Relaxed structures from a DFT study of As on Si's site at the Frank partial of interstitial type in Si (Fd-3m)

They can include metastable forms and reference structures, such as a clean host or a free molecule. Learned potentials proposed many of the starting structures, and made any amorphous part.

The defect in the dipole's cell (AsSi623, charge +1), relaxed in r2SCAN:
624
Lattice="20.0514 -20.3168 -0.0005 20.2121 20.3168 -0.0013 0 0 15.3992" pbc="T T T"
Si 25.36 -12.391 0.02
Si 18.651 -9.761 0.018
Si 14.11 -9.165 0.003
Si 20.897 -9.006 0.039
Si 14.13 -6.773 0.042
Si 25.56 6.787 0.041
Si 18.796 9.021 0.039
Si 25.578 9.179 0.002
Si 21.045 9.771 0.017
Si 14.335 12.402 0.02
Si 25.375 -10.048 0.059
Si 27.659 -9.515 0.103
Si 27.655 -7.133 0.119
Si 20.924 -6.656 0.079
Si 29.918 -6.551 0.131
Si 23.202 -5.966 0.1
Si 16.364 -5.898 0.067
Si 23.244 -3.591 0.14
Si 16.381 -3.518 0.118
Si 11.797 -2.812 0.12
Si 18.658 -2.736 0.128
Si 21.034 2.752 0.128
Si 27.892 2.825 0.119
Si 23.312 3.532 0.117
Si 16.45 3.605 0.14
Si 23.325 5.913 0.066
Si 16.493 5.981 0.1
Si 9.777 6.564 0.132
Si 18.772 6.67 0.079
Si 12.041 7.146 0.119
Si 12.036 9.528 0.103
Si 14.32 10.059 0.058
Si 29.936 -4.154 0.176
Si 25.53 -2.882 0.167
Si 18.709 -0.364 0.192
Si 20.984 0.379 0.192
Si 14.164 2.895 0.168
Si 9.758 4.166 0.177
Si 25.519 -0.46 0.279
Si 14.174 0.472 0.28
Si 11.913 -0.295 0.425
Si 27.778 0.308 0.424
Si 8.301 -1.339 1.472
Si 31.389 1.35 1.47
Si 6.014 -1.136 1.597
Si 33.676 1.147 1.595
Si 19.749 -19.147 1.749
Si 35.846 -1.945 1.737
Si 33.737 -1.115 1.653
Si 5.956 1.125 1.655
Si 3.846 1.955 1.738
Si 37.813 1.977 1.73
Si 22.09 18.349 1.731
Si 19.943 19.158 1.748
Si 17.56 -15.998 1.834
Si 6.385 -4.768 1.84
Si 8.502 -3.635 1.839
Si 31.186 3.646 1.838
Si 33.303 4.779 1.838
Si 22.13 16.007 1.834
Si 24.12 -16.062 1.868
Si 19.754 -15.207 1.852
Si 26.444 -13.251 1.944
Si 13.075 -13.212 1.866
Si 19.757 -12.876 1.892
Si 15.257 -12.235 1.884
Si 21.99 -12.145 1.918
Si 15.268 -9.878 1.923
Si 10.807 -9.575 1.891
Si 17.493 -9.015 1.943
Si 10.852 -7.197 1.887
Si 33.33 -4.729 1.896
Si 35.625 -4.245 1.868
Si 6.364 4.74 1.897
Si 28.836 7.21 1.886
Si 22.193 9.031 1.945
Si 28.884 9.589 1.89
Si 24.421 9.888 1.923
Si 17.704 12.155 1.918
Si 24.429 12.245 1.886
Si 19.938 12.884 1.896
Si 26.612 13.222 1.865
Si 13.251 13.262 1.944
Si 19.936 15.215 1.852
Si 28.739 -10.437 2.031
Si 22.014 -9.81 1.956
Si 24.288 -9.178 1.985
Si 31 -7.488 2.04
Si 24.309 -6.815 2.02
Si 17.519 -6.655 1.986
Si 26.589 -6.196 2.047
Si 12.972 -6.031 1.969
Si 19.779 -5.877 2.004
Si 12.964 -3.595 2.035
Si 19.812 -3.514 2.048
Si 24.465 2.75 2.049
Si 19.881 3.53 2.049
Si 26.726 3.608 2.034
Si 19.913 5.894 2.007
Si 26.715 6.046 1.97
Si 13.107 6.21 2.047
Si 22.175 6.669 1.987
Si 15.387 6.829 2.021
Si 8.695 7.5 2.042
Si 15.408 9.192 1.985
Si 17.683 9.82 1.96
Si 10.954 10.449 2.031
Si 26.624 -3.789 2.082
Si 28.902 -3.145 2.135
Si 22.1 -2.784 2.067
Si 15.225 -2.738 2.05
Si 22.124 -0.408 2.124
Si 17.568 0.423 2.124
Si 17.593 2.8 2.068
Si 10.792 3.158 2.136
Si 13.07 3.802 2.083
Si 15.303 -0.341 2.178
Si 24.39 0.354 2.176
Si 28.814 -0.707 2.424
Si 10.877 0.719 2.424
Si 8.828 -0.069 3.334
Si 30.864 0.08 3.333
Si 5.037 -1.927 3.544
Si 34.653 1.937 3.542
Si 32.537 -1.584 3.574
Si 2.882 -1.159 3.646
Si 36.808 1.169 3.644
Si 7.155 1.596 3.574
Si 20.76 -18.343 3.679
Si 36.845 -1.144 3.661
Si 2.847 1.154 3.662
Si 18.931 18.354 3.677
Si 20.833 -16 3.773
Si 23.05 -15.265 3.796
Si 16.463 -15.234 3.764
Si 23.083 -12.952 3.836
Si 16.425 -12.913 3.803
Si 18.637 -12.107 3.817
Si 11.951 -10.236 3.818
Si 14.112 -9.162 3.848
Si 9.703 -6.541 3.802
Si 5.181 -4.216 3.755
Si 9.725 -4.151 3.787
Si 32.248 -3.87 3.818
Si 7.447 3.881 3.819
Si 29.963 4.163 3.786
Si 34.506 4.226 3.753
Si 29.982 6.553 3.801
Si 32.117 7.717 3.793
Si 27.737 10.248 3.815
Si 21.049 12.111 3.825
Si 27.782 12.612 3.794
Si 23.262 12.919 3.807
Si 16.614 12.96 3.84
Si 23.226 15.241 3.765
Si 16.644 15.273 3.796
Si 18.86 16.012 3.773
Si 25.361 -12.391 3.87
Si 25.373 -10.048 3.907
Si 18.661 -9.769 3.854
Si 20.901 -9.002 3.88
Si 14.128 -6.772 3.892
Si 20.925 -6.652 3.923
Si 23.204 -5.965 3.947
Si 16.362 -5.902 3.912
Si 23.325 5.912 3.916
Si 16.493 5.982 3.949
Si 18.772 6.67 3.928
Si 25.559 6.787 3.891
Si 18.796 9.021 3.888
Si 25.577 9.179 3.852
Si 21.045 9.771 3.867
Si 14.321 10.059 3.908
Si 14.335 12.402 3.869
Si 27.658 -9.515 3.953
Si 27.654 -7.133 3.968
Si 29.918 -6.551 3.981
Si 29.935 -4.154 4.025
Si 23.244 -3.59 3.989
Si 16.381 -3.518 3.97
Si 25.531 -2.882 4.016
Si 11.796 -2.811 3.969
Si 18.658 -2.736 3.977
Si 18.708 -0.363 4.042
Si 20.984 0.379 4.041
Si 21.033 2.752 3.978
Si 27.892 2.825 3.969
Si 14.164 2.896 4.017
Si 23.311 3.532 3.967
Si 16.45 3.606 3.989
Si 9.758 4.166 4.026
Si 9.778 6.564 3.981
Si 12.041 7.146 3.969
Si 12.037 9.528 3.952
Si 25.518 -0.46 4.129
Si 14.173 0.474 4.129
Si 11.913 -0.294 4.275
Si 27.778 0.307 4.274
Si 8.302 -1.339 5.322
Si 31.389 1.35 5.32
Si 6.014 -1.136 5.447
Si 33.676 1.148 5.446
Si 33.737 -1.114 5.504
Si 5.956 1.125 5.505
Si 19.749 -19.148 5.598
Si 35.846 -1.945 5.587
Si 3.846 1.955 5.588
Si 37.814 1.977 5.58
Si 22.09 18.349 5.58
Si 19.943 19.157 5.598
Si 24.121 -16.063 5.717
Si 17.559 -15.998 5.682
Si 19.754 -15.209 5.706
Si 13.069 -13.215 5.716
Si 19.764 -12.874 5.729
Si 15.254 -12.241 5.729
Si 10.803 -9.575 5.74
Si 17.468 -8.999 5.744
Si 10.85 -7.196 5.737
Si 6.385 -4.768 5.689
Si 33.33 -4.729 5.746
Si 35.625 -4.245 5.717
Si 8.502 -3.635 5.689
Si 31.185 3.645 5.688
Si 6.365 4.74 5.747
Si 33.303 4.777 5.688
Si 28.835 7.21 5.735
Si 28.882 9.589 5.739
Si 24.429 12.245 5.736
Si 19.938 12.884 5.746
Si 26.611 13.223 5.715
Si 19.936 15.215 5.702
Si 22.13 16.007 5.684
Si 26.445 -13.252 5.793
Si 21.998 -12.151 5.769
Si 15.251 -9.886 5.779
Si 22.016 -9.818 5.791
Si 24.292 -9.177 5.838
Si 17.52 -6.639 5.844
Si 12.97 -6.029 5.819
Si 19.783 -5.874 5.849
Si 26.714 6.045 5.819
Si 22.175 6.67 5.837
Si 22.192 9.031 5.795
Si 15.408 9.192 5.835
Si 17.683 9.82 5.81
Si 24.42 9.888 5.773
Si 17.704 12.155 5.768
Si 13.252 13.262 5.794
Si 28.741 -10.437 5.88
Si 31 -7.488 5.89
Si 24.309 -6.815 5.868
Si 26.59 -6.197 5.897
Si 26.623 -3.789 5.932
Si 12.963 -3.593 5.885
Si 19.812 -3.51 5.899
Si 22.101 -2.785 5.916
Si 15.223 -2.735 5.899
Si 24.465 2.749 5.899
Si 17.593 2.8 5.917
Si 19.881 3.531 5.899
Si 26.725 3.608 5.884
Si 13.07 3.802 5.933
Si 19.913 5.894 5.856
Si 13.107 6.21 5.897
Si 15.387 6.829 5.871
Si 8.697 7.5 5.891
Si 10.955 10.449 5.881
Si 28.902 -3.146 5.985
Si 22.123 -0.408 5.974
Si 15.303 -0.339 6.027
Si 17.568 0.424 5.974
Si 24.39 0.353 6.026
Si 10.792 3.158 5.986
Si 28.813 -0.708 6.273
Si 10.877 0.72 6.274
Si 8.828 -0.069 7.184
Si 30.864 0.08 7.183
Si 5.037 -1.927 7.394
Si 32.536 -1.585 7.423
Si 7.155 1.596 7.425
Si 34.655 1.939 7.392
Si 20.761 -18.345 7.528
Si 2.882 -1.159 7.496
Si 36.845 -1.144 7.511
Si 2.848 1.154 7.512
Si 36.808 1.169 7.494
Si 18.931 18.354 7.527
Si 20.835 -16.003 7.623
Si 23.052 -15.267 7.646
Si 16.468 -15.235 7.616
Si 5.181 -4.216 7.605
Si 9.725 -4.15 7.637
Si 29.962 4.162 7.636
Si 34.507 4.23 7.604
Si 32.115 7.716 7.644
Si 27.781 12.612 7.644
Si 23.225 15.241 7.615
Si 16.644 15.273 7.645
Si 18.86 16.012 7.623
Si 23.086 -12.954 7.691
Si 16.407 -12.909 7.658
Si 25.364 -12.392 7.72
Si 18.641 -12.162 7.676
Si 11.945 -10.237 7.666
As 18.649 -9.76 7.718
Si 14.102 -9.16 7.703
Si 20.962 -8.988 7.738
Si 14.123 -6.769 7.742
Si 9.703 -6.541 7.652
Si 32.248 -3.871 7.668
Si 7.447 3.881 7.669
Si 29.981 6.553 7.651
Si 25.559 6.787 7.741
Si 18.796 9.021 7.738
Si 25.577 9.179 7.702
Si 21.044 9.771 7.717
Si 27.737 10.248 7.665
Si 21.049 12.111 7.675
Si 14.335 12.402 7.719
Si 23.262 12.92 7.657
Si 16.614 12.96 7.69
Si 25.376 -10.049 7.758
Si 27.66 -9.515 7.802
Si 27.655 -7.133 7.818
Si 20.914 -6.639 7.779
Si 29.919 -6.551 7.83
Si 23.206 -5.971 7.799
Si 16.356 -5.893 7.767
Si 23.241 -3.592 7.839
Si 16.379 -3.512 7.818
Si 11.795 -2.811 7.819
Si 18.658 -2.735 7.828
Si 21.033 2.752 7.827
Si 27.891 2.824 7.818
Si 23.311 3.532 7.817
Si 16.45 3.606 7.839
Si 23.325 5.912 7.766
Si 16.493 5.982 7.799
Si 9.778 6.564 7.831
Si 18.772 6.67 7.778
Si 12.041 7.146 7.819
Si 12.037 9.528 7.802
Si 14.321 10.059 7.758
Si 29.936 -4.154 7.875
Si 25.529 -2.885 7.867
Si 18.708 -0.362 7.892
Si 20.984 0.38 7.891
Si 14.164 2.896 7.867
Si 9.758 4.166 7.876
Si 25.517 -0.462 7.979
Si 14.173 0.474 7.979
Si 11.913 -0.293 8.125
Si 27.777 0.306 8.124
Si 8.302 -1.339 9.172
Si 31.389 1.35 9.17
Si 6.014 -1.136 9.297
Si 33.676 1.148 9.295
Si 19.748 -19.148 9.448
Si 35.846 -1.945 9.436
Si 33.737 -1.114 9.353
Si 5.956 1.125 9.355
Si 3.846 1.955 9.438
Si 37.813 1.977 9.43
Si 22.09 18.349 9.43
Si 19.943 19.157 9.448
Si 17.559 -15.998 9.537
Si 19.753 -15.208 9.549
Si 6.385 -4.768 9.539
Si 8.502 -3.635 9.539
Si 31.185 3.645 9.537
Si 33.303 4.777 9.539
Si 22.13 16.007 9.534
Si 24.121 -16.063 9.569
Si 26.445 -13.252 9.645
Si 13.069 -13.214 9.567
Si 19.763 -12.873 9.614
Si 15.254 -12.241 9.595
Si 21.998 -12.151 9.619
Si 15.251 -9.887 9.62
Si 10.803 -9.575 9.591
Si 10.85 -7.196 9.587
Si 33.33 -4.729 9.596
Si 35.625 -4.245 9.567
Si 6.365 4.74 9.597
Si 28.835 7.21 9.586
Si 22.192 9.031 9.645
Si 28.882 9.589 9.589
Si 24.42 9.888 9.623
Si 17.704 12.155 9.618
Si 24.429 12.245 9.585
Si 19.939 12.884 9.596
Si 26.611 13.223 9.565
Si 13.252 13.262 9.644
Si 19.936 15.215 9.552
Si 28.741 -10.437 9.731
Si 22.017 -9.818 9.68
Si 24.293 -9.177 9.683
Si 17.466 -9 9.7
Si 31 -7.488 9.74
Si 24.309 -6.815 9.724
Si 17.519 -6.638 9.683
Si 26.59 -6.197 9.747
Si 12.97 -6.029 9.672
Si 19.783 -5.875 9.715
Si 12.963 -3.592 9.735
Si 19.811 -3.51 9.749
Si 24.465 2.749 9.749
Si 19.881 3.531 9.749
Si 26.725 3.608 9.734
Si 19.913 5.894 9.706
Si 26.714 6.045 9.669
Si 13.107 6.21 9.747
Si 22.175 6.67 9.687
Si 15.387 6.829 9.721
Si 8.697 7.5 9.741
Si 15.408 9.193 9.685
Si 17.683 9.82 9.66
Si 10.955 10.449 9.731
Si 26.623 -3.79 9.782
Si 28.902 -3.146 9.835
Si 22.101 -2.785 9.768
Si 15.223 -2.735 9.75
Si 22.123 -0.408 9.824
Si 17.568 0.424 9.824
Si 17.593 2.8 9.767
Si 10.792 3.158 9.836
Si 13.07 3.802 9.783
Si 15.302 -0.339 9.877
Si 24.39 0.353 9.876
Si 28.814 -0.707 10.123
Si 10.877 0.72 10.124
Si 8.828 -0.069 11.034
Si 30.864 0.08 11.032
Si 5.037 -1.927 11.243
Si 34.653 1.937 11.242
Si 32.537 -1.584 11.272
Si 2.882 -1.159 11.346
Si 36.808 1.169 11.345
Si 7.155 1.596 11.274
Si 20.76 -18.342 11.377
Si 36.845 -1.144 11.36
Si 2.846 1.155 11.362
Si 18.931 18.354 11.377
Si 20.833 -15.999 11.474
Si 23.05 -15.265 11.496
Si 16.463 -15.234 11.468
Si 23.083 -12.952 11.546
Si 16.425 -12.913 11.513
Si 18.637 -12.107 11.534
Si 11.951 -10.236 11.515
Si 9.703 -6.541 11.503
Si 5.181 -4.216 11.455
Si 9.725 -4.15 11.487
Si 32.248 -3.87 11.517
Si 7.447 3.881 11.519
Si 29.963 4.163 11.486
Si 34.506 4.226 11.455
Si 29.982 6.553 11.501
Si 32.117 7.716 11.496
Si 27.737 10.248 11.515
Si 21.049 12.111 11.525
Si 27.782 12.612 11.494
Si 23.262 12.919 11.507
Si 16.614 12.96 11.54
Si 23.226 15.241 11.464
Si 16.644 15.273 11.495
Si 18.86 16.012 11.473
Si 25.361 -12.391 11.57
Si 25.374 -10.048 11.61
Si 18.661 -9.769 11.582
Si 14.112 -9.162 11.558
Si 20.901 -9.002 11.597
Si 14.128 -6.771 11.591
Si 20.925 -6.652 11.634
Si 16.362 -5.9 11.621
Si 23.325 5.912 11.616
Si 16.493 5.982 11.649
Si 18.772 6.67 11.628
Si 25.559 6.787 11.591
Si 18.796 9.021 11.588
Si 25.577 9.179 11.551
Si 21.045 9.771 11.567
Si 14.321 10.059 11.608
Si 14.335 12.402 11.569
Si 27.658 -9.515 11.651
Si 27.654 -7.133 11.669
Si 29.918 -6.551 11.68
Si 23.204 -5.965 11.651
Si 29.935 -4.154 11.725
Si 23.244 -3.59 11.69
Si 16.381 -3.517 11.666
Si 25.531 -2.882 11.717
Si 11.796 -2.811 11.67
Si 18.658 -2.736 11.679
Si 18.709 -0.363 11.741
Si 20.984 0.379 11.742
Si 21.033 2.752 11.677
Si 27.892 2.825 11.668
Si 14.164 2.896 11.717
Si 23.311 3.532 11.667
Si 16.45 3.606 11.689
Si 9.758 4.166 11.726
Si 9.778 6.564 11.682
Si 12.041 7.146 11.669
Si 12.037 9.528 11.652
Si 25.518 -0.46 11.828
Si 14.173 0.474 11.829
Si 11.913 -0.294 11.975
Si 27.778 0.307 11.974
Si 8.302 -1.339 13.022
Si 31.389 1.35 13.02
Si 6.014 -1.136 13.146
Si 33.676 1.147 13.145
Si 33.737 -1.115 13.203
Si 5.956 1.125 13.204
Si 19.749 -19.147 13.298
Si 35.846 -1.945 13.286
Si 3.846 1.955 13.287
Si 37.813 1.977 13.28
Si 22.09 18.349 13.28
Si 19.943 19.158 13.297
Si 24.12 -16.062 13.419
Si 17.56 -15.999 13.386
Si 19.754 -15.207 13.404
Si 13.075 -13.212 13.417
Si 15.257 -12.235 13.44
Si 10.807 -9.575 13.44
Si 10.852 -7.196 13.436
Si 6.385 -4.768 13.389
Si 33.33 -4.729 13.445
Si 35.625 -4.245 13.417
Si 8.502 -3.635 13.389
Si 31.186 3.646 13.388
Si 6.363 4.74 13.447
Si 33.303 4.779 13.389
Si 28.836 7.21 13.436
Si 28.885 9.589 13.438
Si 24.429 12.245 13.435
Si 19.938 12.884 13.446
Si 26.612 13.223 13.415
Si 19.936 15.215 13.402
Si 22.13 16.007 13.383
Si 26.444 -13.251 13.495
Si 19.757 -12.876 13.451
Si 21.99 -12.145 13.47
Si 15.269 -9.878 13.476
Si 22.014 -9.81 13.515
Si 24.288 -9.178 13.536
Si 17.493 -9.015 13.5
Si 17.519 -6.655 13.539
Si 12.972 -6.031 13.521
Si 26.715 6.046 13.519
Si 22.175 6.669 13.537
Si 22.193 9.031 13.495
Si 15.408 9.192 13.535
Si 17.683 9.82 13.51
Si 24.421 9.888 13.473
Si 17.704 12.155 13.468
Si 13.251 13.262 13.493
Si 28.74 -10.437 13.58
Si 31 -7.488 13.59
Si 24.309 -6.815 13.572
Si 26.589 -6.196 13.597
Si 19.779 -5.877 13.56
Si 26.624 -3.789 13.632
Si 12.964 -3.594 13.584
Si 19.812 -3.514 13.599
Si 22.1 -2.784 13.618
Si 15.225 -2.737 13.599
Si 24.465 2.75 13.598
Si 17.593 2.8 13.617
Si 19.881 3.531 13.598
Si 26.726 3.608 13.583
Si 13.07 3.802 13.633
Si 19.913 5.894 13.556
Si 13.107 6.21 13.597
Si 15.387 6.829 13.571
Si 8.695 7.5 13.591
Si 10.954 10.449 13.58
Si 28.902 -3.145 13.685
Si 22.124 -0.408 13.674
Si 15.303 -0.34 13.726
Si 17.568 0.423 13.674
Si 24.39 0.354 13.726
Si 10.792 3.158 13.686
Si 28.814 -0.707 13.973
Si 10.877 0.72 13.974
Si 8.828 -0.069 14.884
Si 30.864 0.08 14.882
Si 5.037 -1.927 15.093
Si 32.537 -1.585 15.123
Si 7.155 1.596 15.124
Si 34.653 1.937 15.092
Si 20.761 -18.345 15.228
Si 2.883 -1.159 15.196
Si 36.845 -1.144 15.21
Si 2.847 1.154 15.212
Si 36.808 1.169 15.194
Si 18.931 18.355 15.227
Si 20.834 -16.003 15.323
Si 23.049 -15.264 15.346
Si 16.463 -15.232 15.315
Si 5.181 -4.217 15.305
Si 9.726 -4.151 15.337
Si 29.963 4.163 15.336
Si 34.507 4.227 15.304
Si 32.117 7.717 15.344
Si 27.782 12.612 15.344
Si 23.226 15.241 15.314
Si 16.644 15.274 15.345
Si 18.86 16.012 15.322
Si 23.082 -12.95 15.39
Si 16.428 -12.911 15.357
Si 18.639 -12.101 15.375
Si 11.951 -10.236 15.366
Si 9.704 -6.541 15.352
Si 32.248 -3.871 15.367
Si 7.446 3.881 15.368
Si 29.983 6.554 15.35
Si 27.739 10.248 15.365
Si 21.049 12.111 15.374
Si 23.262 12.919 15.356
Si 16.614 12.96 15.39
